Relaxed surfaces of RuGe (P213)

Miller indices refer to the conventional cell with roughly a = 4.8 Å. A slab's termination, or an adsorbate's site, needn't be the most stable one. Unless it was free, the lattice is the bulk crystal's, which may come from another functional.

A (100) slab (8 Ge and 8 Ru atoms), relaxed in RPBE:
16
Lattice="4.9204 0 0 0 4.9204 0 0 0 23.0091" pbc="T T F"
Ge 1.545 3.213 7.389
Ru 0.833 0.761 7.518
Ge 3.312 0.659 8.034
Ru 4.149 3.065 8.443
Ru 1.829 4.241 9.745
Ge 0.81 1.689 9.829
Ge 4.123 4.128 10.699
Ru 3.075 1.814 10.888
Ru 0.615 0.646 12.121
Ge 1.663 3.252 12.31
Ge 3.27 0.771 13.18
Ru 4.289 3.14 13.264
Ru 1.688 4.316 14.567
Ge 0.852 1.801 14.975
Ru 3.293 1.699 15.491
Ge 4.005 4.167 15.62

A (100) slab with H added as an adsorbate (16 Ge, 1 H and 16 Ru atoms), relaxed in RPBE with the first 20 atoms held:
33
Lattice="4.9204 4.9204 0 -4.9204 4.9204 0 0 0 23.0091" pbc="T T F"
Ge 1.545 3.213 6.139
Ge 1.545 8.134 6.139
Ru -4.087 5.681 6.268
Ru 0.833 5.681 6.268
Ge -1.608 5.58 6.784
Ge 3.312 5.58 6.784
Ru -0.772 3.065 7.193
Ru -0.772 7.985 7.193
Ru -3.092 4.241 8.495
Ru 1.829 4.241 8.495
Ge 0.81 1.689 8.579
Ge 0.81 6.61 8.579
Ge -0.797 4.128 9.449
Ge 4.123 4.128 9.449
Ru -1.845 6.735 9.638
Ru 3.075 6.735 9.638
Ru 0.615 0.646 10.871
Ru 0.615 5.566 10.871
Ge 1.663 3.252 11.06
Ge 1.663 8.173 11.06
Ge -1.642 5.699 11.913
Ge 3.274 5.695 11.935
Ru -0.646 3.157 12
Ru -0.622 8.04 12.052
Ru 1.685 4.295 13.315
Ru -3.211 4.383 13.332
Ge 0.824 1.823 13.736
Ge 0.825 6.666 13.68
Ru -1.655 1.745 14.241
Ge 4.004 4.209 14.348
Ge -0.879 4.196 14.37
Ru -1.625 6.644 14.383
H -0.713 7.072 15.661

A (100) slab with H added as an adsorbate (16 Ge, 1 H and 16 Ru atoms), relaxed in RPBE with the first 20 atoms held:
33
Lattice="4.9204 4.9204 0 -4.9204 4.9204 0 0 0 23.0091" pbc="T T F"
Ge 1.545 3.213 6.139
Ge 1.545 8.134 6.139
Ru -4.087 5.681 6.268
Ru 0.833 5.681 6.268
Ge -1.608 5.58 6.784
Ge 3.312 5.58 6.784
Ru -0.772 3.065 7.193
Ru -0.772 7.985 7.193
Ru -3.092 4.241 8.495
Ru 1.829 4.241 8.495
Ge 0.81 1.689 8.579
Ge 0.81 6.61 8.579
Ge -0.797 4.128 9.449
Ge 4.123 4.128 9.449
Ru -1.845 6.735 9.638
Ru 3.075 6.735 9.638
Ru 0.615 0.646 10.871
Ru 0.615 5.566 10.871
Ge 1.663 3.252 11.06
Ge 1.663 8.173 11.06
Ge -1.661 5.688 11.948
Ge 3.258 5.697 11.931
Ru -0.656 3.165 11.972
Ru -0.62 8.054 12.022
Ru 1.688 4.297 13.308
Ru -3.263 4.308 13.367
Ge 0.78 1.804 13.629
Ge 0.798 6.7 13.736
Ru -1.67 1.747 14.226
Ge -0.797 4.153 14.349
Ru -1.71 6.588 14.285
Ge 4.023 4.19 14.36
H -2.773 5.247 14.843

A (100) slab with S added as an adsorbate (16 Ge, 16 Ru and 1 S atoms), relaxed in RPBE with the first 20 atoms held:
33
Lattice="4.9204 4.9204 0 -4.9204 4.9204 0 0 0 23.0091" pbc="T T F"
Ge 1.545 3.213 6.139
Ge 1.545 8.134 6.139
Ru -4.087 5.681 6.268
Ru 0.833 5.681 6.268
Ge -1.608 5.58 6.784
Ge 3.312 5.58 6.784
Ru -0.772 3.065 7.193
Ru -0.772 7.985 7.193
Ru -3.092 4.241 8.495
Ru 1.829 4.241 8.495
Ge 0.81 1.689 8.579
Ge 0.81 6.61 8.579
Ge -0.797 4.128 9.449
Ge 4.123 4.128 9.449
Ru -1.845 6.735 9.638
Ru 3.075 6.735 9.638
Ru 0.615 0.646 10.871
Ru 0.615 5.566 10.871
Ge 1.663 3.252 11.06
Ge 1.663 8.173 11.06
Ge -1.71 5.658 11.883
Ru -0.633 3.173 11.973
Ge 3.274 5.695 11.961
Ru -0.668 8.069 11.983
Ru -3.243 4.253 13.331
Ru 1.744 4.255 13.404
Ge 0.685 6.529 13.498
Ge 0.681 1.702 13.694
Ru -1.879 1.91 14.222
Ru -1.752 6.593 14.167
Ge -0.849 4.227 14.35
Ge -0.539 8.754 14.51
S 2.693 5.055 15.574

A (100) slab with S added as an adsorbate (16 Ge, 16 Ru and 1 S atoms), relaxed in RPBE with the first 20 atoms held:
33
Lattice="4.9204 4.9204 0 -4.9204 4.9204 0 0 0 23.0091" pbc="T T F"
Ge 1.545 3.213 6.139
Ge 1.545 8.134 6.139
Ru -4.087 5.681 6.268
Ru 0.833 5.681 6.268
Ge -1.608 5.58 6.784
Ge 3.312 5.58 6.784
Ru -0.772 3.065 7.193
Ru -0.772 7.985 7.193
Ru -3.092 4.241 8.495
Ru 1.829 4.241 8.495
Ge 0.81 1.689 8.579
Ge 0.81 6.61 8.579
Ge -0.797 4.128 9.449
Ge 4.123 4.128 9.449
Ru -1.845 6.735 9.638
Ru 3.075 6.735 9.638
Ru 0.615 0.646 10.871
Ru 0.615 5.566 10.871
Ge 1.663 3.252 11.06
Ge 1.663 8.173 11.06
Ge -1.65 5.683 11.899
Ge 3.249 5.706 11.909
Ru -0.616 3.16 11.982
Ru -0.648 8.027 12.133
Ru -3.163 4.309 13.292
Ru 1.734 4.277 13.319
Ge 0.816 1.739 13.635
Ge 0.839 6.637 13.65
Ru -1.659 1.815 14.206
Ge -0.809 4.208 14.327
Ge 4.172 4.411 14.346
Ru -1.73 6.581 14.373
S -0.818 7.781 16.04

A (100) slab with S added as an adsorbate (16 Ge, 16 Ru and 1 S atoms), relaxed in RPBE with the first 20 atoms held:
33
Lattice="4.9204 4.9204 0 -4.9204 4.9204 0 0 0 23.0091" pbc="T T F"
Ge 1.545 3.213 6.139
Ge 1.545 8.134 6.139
Ru -4.087 5.681 6.268
Ru 0.833 5.681 6.268
Ge -1.608 5.58 6.784
Ge 3.312 5.58 6.784
Ru -0.772 3.065 7.193
Ru -0.772 7.985 7.193
Ru -3.092 4.241 8.495
Ru 1.829 4.241 8.495
Ge 0.81 1.689 8.579
Ge 0.81 6.61 8.579
Ge -0.797 4.128 9.449
Ge 4.123 4.128 9.449
Ru -1.845 6.735 9.638
Ru 3.075 6.735 9.638
Ru 0.615 0.646 10.871
Ru 0.615 5.566 10.871
Ge 1.663 3.252 11.06
Ge 1.663 8.173 11.06
Ge -1.663 5.726 11.94
Ge 3.251 5.687 11.934
Ru -0.641 3.152 11.967
Ru -0.63 8.018 12.035
Ru -3.194 4.329 13.318
Ru 1.692 4.263 13.334
Ge 0.811 1.75 13.656
Ge 0.776 6.659 13.728
Ru -1.665 1.78 14.226
Ge -0.799 4.183 14.297
Ge 4.11 4.29 14.302
Ru -1.716 6.806 14.618
S -1.777 6.724 16.709

A (100) slab (16 Ge and 16 Ru atoms), relaxed in RPBE with the first 20 atoms held:
32
Lattice="4.9204 4.9204 0 -4.9204 4.9204 0 0 0 23.0091" pbc="T T F"
Ge 1.545 3.213 6.139
Ge 1.545 8.134 6.139
Ru -4.087 5.681 6.268
Ru 0.833 5.681 6.268
Ge -1.608 5.58 6.784
Ge 3.312 5.58 6.784
Ru -0.772 3.065 7.193
Ru -0.772 7.985 7.193
Ru -3.092 4.241 8.495
Ru 1.829 4.241 8.495
Ge 0.81 1.689 8.579
Ge 0.81 6.61 8.579
Ge -0.797 4.128 9.449
Ge 4.123 4.128 9.449
Ru -1.845 6.735 9.638
Ru 3.075 6.735 9.638
Ru 0.615 0.646 10.871
Ru 0.615 5.566 10.871
Ge 1.663 3.252 11.06
Ge 1.663 8.173 11.06
Ge -1.65 5.688 11.93
Ge 3.27 5.689 11.93
Ru -0.631 3.139 12.013
Ru -0.631 8.059 12.012
Ru -3.235 4.315 13.315
Ru 1.687 4.315 13.315
Ge 0.847 1.799 13.727
Ge 0.847 6.718 13.725
Ru -1.632 1.702 14.239
Ru -1.633 6.622 14.238
Ge -0.916 4.17 14.368
Ge 4.006 4.17 14.367
